Relaxed structures: In0.1875Ga0.8125As0.0625Sb0.9375/In0.1875Al0.6875Ga0.125As0.0625Sb0.9375 on GaSb(001)

Each layer is strained to the substrate's lattice, and an alloy is one quasirandom cell.

Bulk In0.1875Al0.6875Ga0.125As0.0625Sb0.9375, strained in its (001) plane (11 Al, 1 As, 2 Ga, 3 In and 15 Sb atoms), relaxed in r2SCAN+rVV10:
32
Lattice="8.6394 0 0 0 8.6394 0 0 0 12.5496" pbc="T T T"
Ga 4.318 0.002 0.791
Al 0.004 4.332 0.806
Al 4.317 4.319 0.789
In 0.003 8.624 0.808
Sb 2.174 4.339 2.343
Sb 6.466 4.335 2.338
Sb 2.263 8.612 2.446
Sb 6.377 8.612 2.444
Al 2.177 2.191 3.894
Al 6.461 2.19 3.894
Al 2.28 6.434 3.989
Al 6.359 6.432 3.987
Sb -0.001 2.242 5.414
Sb 4.319 2.254 5.441
Sb 0.002 6.4 5.41
As 4.318 6.374 5.431
Al 4.316 4.423 6.968
In 4.315 8.548 6.973
In 0.001 0 7.058
Al 0.002 4.325 7.062
Sb 2.194 4.335 8.587
Sb 6.443 4.341 8.575
Sb 2.181 -0.001 8.758
Sb 6.454 8.63 8.75
Ga 2.197 2.207 10.2
Al 6.448 2.208 10.191
Al 2.18 6.441 10.221
Al 6.459 6.44 10.216
Sb 0.008 2.251 11.706
Sb 8.639 6.385 11.711
Sb 4.317 2.165 11.792
Sb 4.32 6.477 11.799

A superlattice of the two layers (17 Al, 3 As, 23 Ga, 8 In and 45 Sb atoms), relaxed in r2SCAN:
96
Lattice="8.6394 0 0 0 8.6394 0 0 0 37.4409" pbc="T T T"
Ga 4.324 4.424 0.678
Ga 4.313 8.527 0.722
Ga 8.635 4.33 0.755
In 0.018 8.621 0.786
Sb 2.192 4.352 2.242
Sb 6.446 4.344 2.255
Sb 2.268 8.592 2.409
Sb 6.381 8.607 2.365
Ga 2.222 2.215 3.801
Ga 6.414 2.188 3.807
Ga 2.192 6.404 3.912
Ga 6.449 6.442 3.868
Sb 0.001 2.257 5.254
Sb 4.315 2.184 5.415
Sb 8.62 6.365 5.368
Sb 4.343 6.437 5.47
In 0.028 0.029 6.911
Ga 4.306 0.012 6.935
Ga 4.407 4.286 7.01
Ga 8.568 4.269 6.982
As 6.478 4.22 8.391
Sb 6.402 0.098 8.502
Sb 2.178 4.309 8.478
Sb 2.247 0 8.589
Ga 6.447 2.297 9.968
In 6.453 6.352 9.965
Ga 2.193 2.197 10.064
Ga 2.199 6.436 10.064
Sb 8.618 2.274 11.502
Sb 4.342 2.21 11.608
Sb 0.07 6.373 11.591
Sb 4.262 6.46 11.698
In 8.623 0.029 13.147
Ga 4.325 0.041 13.166
Ga 0.02 4.297 13.198
Ga 4.305 4.306 13.211
Sb 6.472 4.315 14.721
Sb 2.236 0.036 14.786
Sb 6.393 0.009 14.8
Sb 2.172 4.292 14.756
Ga 2.181 2.172 16.34
Ga 6.455 2.183 16.303
Ga 2.196 6.475 16.261
Ga 6.442 6.459 16.281
Sb 0.004 6.419 17.744
Sb 8.629 2.217 17.825
Sb 4.327 2.162 17.888
Sb 4.314 6.48 17.861
Al 4.317 4.328 19.415
Al 8.637 4.355 19.398
Ga 4.321 8.634 19.42
In 8.633 8.598 19.471
Sb 2.164 4.348 20.958
Sb 6.471 4.352 20.958
Sb 2.269 8.608 21.086
Sb 6.365 8.604 21.094
Al 2.173 2.199 22.518
Al 6.46 2.201 22.518
Al 2.281 6.43 22.626
Al 6.354 6.428 22.635
Sb 8.636 2.247 24.044
Sb 0.002 6.398 24.049
Sb 4.316 2.26 24.069
As 4.314 6.373 24.079
Al 4.313 4.42 25.611
In 4.311 8.556 25.618
In 8.637 0.004 25.693
Al 0 4.325 25.698
Sb 2.188 4.334 27.228
Sb 6.444 4.34 27.216
Sb 2.172 8.637 27.404
Sb 6.456 8.631 27.397
Ga 2.19 2.211 28.844
Al 6.453 2.212 28.838
Al 2.173 6.436 28.869
Al 6.462 6.435 28.862
Sb 4.316 2.171 30.429
Sb 0.006 2.264 30.366
Sb 8.635 6.369 30.372
Sb 4.319 6.472 30.439
Ga 4.315 0.004 31.971
Al 0 4.33 32.047
Al 4.317 4.318 31.985
In 0.001 8.625 31.997
Sb 2.197 4.339 33.567
Sb 6.44 4.333 33.569
Sb 2.264 8.617 33.631
Sb 6.372 8.62 33.627
Al 2.199 2.179 35.108
Al 6.438 2.174 35.115
Al 2.3 6.455 35.192
Al 6.337 6.458 35.189
Sb 0.003 2.233 36.595
Sb 8.638 6.398 36.567
Sb 4.315 2.156 36.708
As 4.319 6.474 36.676
